Relaxed surfaces of WNb2O3 (P4/mmm)

Miller indices refer to the conventional cell with roughly a = 4.2 Å, c = 4.2 Å. A slab's termination, or an adsorbate's site, needn't be the most stable one. Unless it was free, the lattice is the bulk crystal's, which may come from another functional.

A (001) slab (12 Nb, 18 O and 6 W atoms), relaxed in r2SCAN with the first 12 atoms held:
36
Lattice="4.1705 0 0 0 8.3474 0 0 0 25.2877" pbc="T T F"
O 0 0 11.593
Nb 2.085 0 11.593
Nb 0 2.087 11.593
O 0 4.174 11.593
Nb 2.085 4.174 11.593
Nb 0 6.261 11.593
O 2.085 0 13.695
O 0 2.087 13.695
W 2.085 2.087 13.695
O 2.085 4.174 13.695
O 0 6.261 13.695
W 2.085 6.261 13.695
O 0 0 6.836
O 0 4.174 6.836
Nb 2.085 0 7.426
Nb 0 2.087 7.428
Nb 2.085 4.174 7.426
Nb 0 6.261 7.428
W 2.085 2.087 9.273
W 2.085 6.261 9.273
O 2.085 0 9.521
O 0 2.087 9.523
O 2.085 4.174 9.521
O 0 6.261 9.523
O 0 0 15.726
O 0 4.174 15.726
Nb 2.085 0 15.875
Nb 0 2.087 15.875
Nb 2.085 4.174 15.875
Nb 0 6.261 15.875
W 2.085 2.087 17.762
W 2.085 6.261 17.762
O 2.085 0 17.901
O 0 2.087 17.903
O 2.085 4.174 17.901
O 0 6.261 17.903

A (100) slab (12 Nb, 18 O and 6 W atoms), relaxed in r2SCAN with the first 12 atoms held:
36
Lattice="5.9233 0 0 -0.0416 5.9232 0 0 0 25.2061" pbc="T T F"
Nb 2.962 0 11.56
O 1.47 1.481 11.56
O 4.432 1.481 11.56
Nb -0.021 2.962 11.56
O 1.45 4.442 11.56
O 4.411 4.442 11.56
O 0 0 13.646
W 1.47 1.481 13.646
Nb 4.432 1.481 13.646
O 2.941 2.962 13.646
Nb 1.45 4.442 13.646
W 4.411 4.442 13.646
O 1.47 1.481 7.445
O 4.432 1.481 7.394
O 1.45 4.442 7.394
O 4.411 4.442 7.445
Nb 2.962 0 7.541
Nb -0.021 2.962 7.541
W 1.47 1.481 9.439
Nb 4.432 1.481 9.422
Nb 1.45 4.442 9.422
W 4.411 4.442 9.439
O 0 0 9.536
O 2.941 2.962 9.536
O 1.47 1.481 15.703
O 4.411 4.442 15.703
Nb 2.962 0 15.819
O 4.432 1.481 15.781
Nb -0.021 2.962 15.819
O 1.45 4.442 15.781
W 1.47 1.481 17.763
Nb 4.432 1.481 17.824
Nb 1.45 4.442 17.824
W 4.411 4.442 17.763
O 0 0 17.961
O 2.941 2.962 17.961

A (210) slab (24 Nb, 36 O and 12 W atoms, net moment 2.9 μB), relaxed in r2SCAN with the first 36 atoms held:
72
Lattice="8.4062 0 0 0 9.3312 0 0 0 26.9049" pbc="T T F"
O 0 1.861 11.121
Nb 2.102 1.861 11.121
O 4.203 1.861 11.121
Nb 6.305 1.861 11.121
W 0 6.527 11.121
W 4.203 6.527 11.121
O 0 4.66 12.053
Nb 2.102 4.66 12.053
O 4.203 4.66 12.053
Nb 6.305 4.66 12.053
O 2.102 9.325 12.053
O 6.305 9.325 12.053
W 0 2.793 12.986
W 4.203 2.793 12.986
O 0 7.459 12.986
Nb 2.102 7.459 12.986
O 4.203 7.459 12.986
Nb 6.305 7.459 12.986
O 0 0.926 13.919
Nb 2.102 0.926 13.919
O 4.203 0.926 13.919
Nb 6.305 0.926 13.919
O 2.102 5.592 13.919
O 6.305 5.592 13.919
O 0 3.725 14.851
Nb 2.102 3.725 14.851
O 4.203 3.725 14.851
Nb 6.305 3.725 14.851
W 0 8.391 14.851
W 4.203 8.391 14.851
O 2.102 1.858 15.784
O 6.305 1.858 15.784
O 0 6.524 15.784
Nb 2.102 6.524 15.784
O 4.203 6.524 15.784
Nb 6.305 6.524 15.784
O 0 1.845 7.44
O 4.203 1.852 7.443
W 0 3.863 8.045
W 4.203 3.866 8.049
Nb 2.1 2.455 8.335
Nb 6.307 2.455 8.335
O 0 5.58 9.196
O 4.203 5.582 9.199
W 0 1.09 9.269
W 4.203 1.092 9.268
Nb 2.101 5.487 9.321
Nb 6.306 5.487 9.321
O 0 8.417 10.071
Nb 2.102 8.394 10.144
O 4.203 8.417 10.078
Nb 6.304 8.394 10.144
O 2.104 3.667 10.266
O 6.302 3.667 10.266
Nb 2.102 9.229 16.625
Nb 6.304 9.229 16.625
O 0 9.268 16.634
O 4.203 9.267 16.634
W 0 4.644 16.786
W 4.203 4.643 16.785
O 0 2.863 17.621
O 4.203 2.863 17.621
O 2.101 7.488 17.611
O 6.305 7.488 17.611
Nb 2.102 2.952 17.703
Nb 6.305 2.952 17.703
O 0 5.637 18.485
Nb 2.102 5.563 18.456
O 4.203 5.637 18.484
Nb 6.305 5.563 18.456
O 2.102 3.843 19.389
O 6.305 3.843 19.389
